Relaxed surfaces of Fe2As (P4/nmm)

Miller indices refer to the conventional cell with roughly a = 3.6 Å, c = 6.0 Å. A slab's termination, or an adsorbate's site, needn't be the most stable one. Unless it was free, the lattice is the bulk crystal's, which may come from another functional.

A (001) slab (4 As and 8 Fe atoms), relaxed in RPBE:
12
Lattice="3.7865 0 0 0 3.7865 0 0 0 23.4142" pbc="T T F"
As 0.947 0.947 7.095
Fe 2.84 2.84 7.235
Fe 2.84 0.947 8.815
Fe 0.947 2.84 8.815
As 2.84 2.84 10.407
Fe 0.947 0.947 10.564
Fe 2.84 2.84 12.85
As 0.947 0.947 13.007
Fe 2.84 0.947 14.599
Fe 0.947 2.84 14.599
Fe 0.947 0.947 16.179
As 2.84 2.84 16.318

A (001) slab with H added as an adsorbate (16 As, 32 Fe and 1 H atoms, net moment 1.1 μB), relaxed in RPBE with the first 24 atoms held:
49
Lattice="7.573 0 0 0 7.573 0 0 0 23.4142" pbc="T T F"
As 0.947 0.947 5.845
As 4.733 0.947 5.845
As 0.947 4.733 5.845
As 4.733 4.733 5.845
Fe 2.84 2.84 5.985
Fe 6.626 2.84 5.985
Fe 2.84 6.626 5.985
Fe 6.626 6.626 5.985
Fe 2.84 0.947 7.565
Fe 6.626 0.947 7.565
Fe 0.947 2.84 7.565
Fe 4.733 2.84 7.565
Fe 2.84 4.733 7.565
Fe 6.626 4.733 7.565
Fe 0.947 6.626 7.565
Fe 4.733 6.626 7.565
As 2.84 2.84 9.157
As 6.626 2.84 9.157
As 2.84 6.626 9.157
As 6.626 6.626 9.157
Fe 0.947 0.947 9.314
Fe 4.733 0.947 9.314
Fe 0.947 4.733 9.314
Fe 4.733 4.733 9.314
Fe 2.851 2.851 11.598
Fe 6.636 2.851 11.597
Fe 2.851 6.636 11.597
Fe 6.636 6.636 11.597
As 0.957 0.957 11.764
As 4.743 0.956 11.768
As 0.956 4.743 11.768
As 4.742 4.742 11.771
Fe 2.844 0.957 13.339
Fe 6.643 0.957 13.338
Fe 0.957 2.844 13.339
Fe 0.957 6.643 13.338
Fe 4.744 2.851 13.353
Fe 2.851 4.744 13.353
Fe 6.634 4.744 13.352
Fe 4.744 6.634 13.352
Fe 4.744 0.957 14.913
Fe 0.957 4.744 14.913
Fe 4.744 4.744 14.932
As 2.823 2.823 15.045
As 6.664 2.823 15.045
As 2.823 6.664 15.045
As 6.664 6.664 15.046
Fe 0.957 0.957 15.051
H 0.956 0.956 16.626

A (001) slab with O added as an adsorbate (16 As, 32 Fe and 1 O atoms, net moment 2 μB), relaxed in RPBE with the first 24 atoms held:
49
Lattice="7.573 0 0 0 7.573 0 0 0 23.4142" pbc="T T F"
As 0.947 0.947 5.845
As 4.733 0.947 5.845
As 0.947 4.733 5.845
As 4.733 4.733 5.845
Fe 2.84 2.84 5.985
Fe 6.626 2.84 5.985
Fe 2.84 6.626 5.985
Fe 6.626 6.626 5.985
Fe 2.84 0.947 7.565
Fe 6.626 0.947 7.565
Fe 0.947 2.84 7.565
Fe 4.733 2.84 7.565
Fe 2.84 4.733 7.565
Fe 6.626 4.733 7.565
Fe 0.947 6.626 7.565
Fe 4.733 6.626 7.565
As 2.84 2.84 9.157
As 6.626 2.84 9.157
As 2.84 6.626 9.157
As 6.626 6.626 9.157
Fe 0.947 0.947 9.314
Fe 4.733 0.947 9.314
Fe 0.947 4.733 9.314
Fe 4.733 4.733 9.314
Fe 2.792 2.792 11.613
Fe 6.669 2.823 11.606
Fe 6.606 6.606 11.595
Fe 2.823 6.669 11.606
As 4.763 4.763 11.749
As 0.924 0.924 11.779
As 4.719 0.904 11.771
As 0.904 4.719 11.771
Fe 4.736 2.843 13.223
Fe 2.843 4.736 13.223
Fe 6.606 0.908 13.332
Fe 0.908 6.606 13.332
Fe 2.795 0.961 13.404
Fe 0.961 2.795 13.404
Fe 6.617 4.722 13.382
Fe 4.722 6.617 13.382
Fe 4.674 1.065 14.9
Fe 4.629 4.629 14.89
Fe 1.065 4.674 14.9
As 6.567 2.832 14.972
As 2.832 6.567 14.972
As 6.599 6.599 15.019
Fe 0.815 0.815 15.135
As 2.688 2.688 15.245
O 1.723 1.723 16.5

A (001) slab with O added as an adsorbate (16 As, 32 Fe and 1 O atoms, net moment 2 μB), relaxed in RPBE with the first 24 atoms held:
49
Lattice="7.573 0 0 0 7.573 0 0 0 23.4142" pbc="T T F"
As 0.947 0.947 5.845
As 4.733 0.947 5.845
As 0.947 4.733 5.845
As 4.733 4.733 5.845
Fe 2.84 2.84 5.985
Fe 6.626 2.84 5.985
Fe 2.84 6.626 5.985
Fe 6.626 6.626 5.985
Fe 2.84 0.947 7.565
Fe 6.626 0.947 7.565
Fe 0.947 2.84 7.565
Fe 4.733 2.84 7.565
Fe 2.84 4.733 7.565
Fe 6.626 4.733 7.565
Fe 0.947 6.626 7.565
Fe 4.733 6.626 7.565
As 2.84 2.84 9.157
As 6.626 2.84 9.157
As 2.84 6.626 9.157
As 6.626 6.626 9.157
Fe 0.947 0.947 9.314
Fe 4.733 0.947 9.314
Fe 0.947 4.733 9.314
Fe 4.733 4.733 9.314
Fe 2.837 2.85 11.602
Fe 6.644 2.85 11.602
Fe 2.837 6.616 11.602
Fe 6.644 6.616 11.602
As 0.954 0.947 11.768
As 4.741 0.947 11.755
As 0.954 4.733 11.774
As 4.742 4.733 11.768
Fe 2.851 0.947 13.315
Fe 6.632 0.947 13.316
Fe 0.955 2.846 13.332
Fe 4.741 2.837 13.316
Fe 2.842 4.733 13.331
Fe 6.641 4.733 13.332
Fe 0.955 6.62 13.332
Fe 4.741 6.629 13.316
Fe 0.956 0.947 14.895
Fe 4.742 0.947 14.89
Fe 4.742 4.733 14.895
As 2.848 2.84 14.986
As 6.635 2.84 14.986
As 2.848 6.626 14.986
As 6.635 6.626 14.986
Fe 0.957 4.733 15.245
O 0.956 4.733 16.906

A (001) slab (16 As and 32 Fe atoms, net moment 0.1 μB), relaxed in RPBE with the first 24 atoms held:
48
Lattice="7.573 0 0 0 7.573 0 0 0 23.4142" pbc="T T F"
As 0.947 0.947 5.845
As 4.733 0.947 5.845
As 0.947 4.733 5.845
As 4.733 4.733 5.845
Fe 2.84 2.84 5.985
Fe 6.626 2.84 5.985
Fe 2.84 6.626 5.985
Fe 6.626 6.626 5.985
Fe 2.84 0.947 7.565
Fe 6.626 0.947 7.565
Fe 0.947 2.84 7.565
Fe 4.733 2.84 7.565
Fe 2.84 4.733 7.565
Fe 6.626 4.733 7.565
Fe 0.947 6.626 7.565
Fe 4.733 6.626 7.565
As 2.84 2.84 9.157
As 6.626 2.84 9.157
As 2.84 6.626 9.157
As 6.626 6.626 9.157
Fe 0.947 0.947 9.314
Fe 4.733 0.947 9.314
Fe 0.947 4.733 9.314
Fe 4.733 4.733 9.314
Fe 2.815 2.815 11.603
Fe 6.606 2.816 11.602
Fe 2.816 6.606 11.602
Fe 6.603 6.603 11.601
As 0.921 0.921 11.757
As 4.714 0.921 11.756
As 0.921 4.714 11.756
As 4.715 4.715 11.756
Fe 2.817 0.924 13.349
Fe 6.603 0.923 13.349
Fe 0.924 2.817 13.349
Fe 4.706 2.818 13.349
Fe 2.818 4.706 13.349
Fe 0.923 6.603 13.349
Fe 6.604 4.707 13.35
Fe 4.707 6.604 13.35
Fe 0.921 0.921 14.932
Fe 4.711 0.921 14.932
Fe 0.921 4.711 14.932
Fe 4.713 4.713 14.933
As 2.814 2.814 15.075
As 6.602 2.815 15.072
As 2.815 6.602 15.072
As 6.601 6.601 15.076
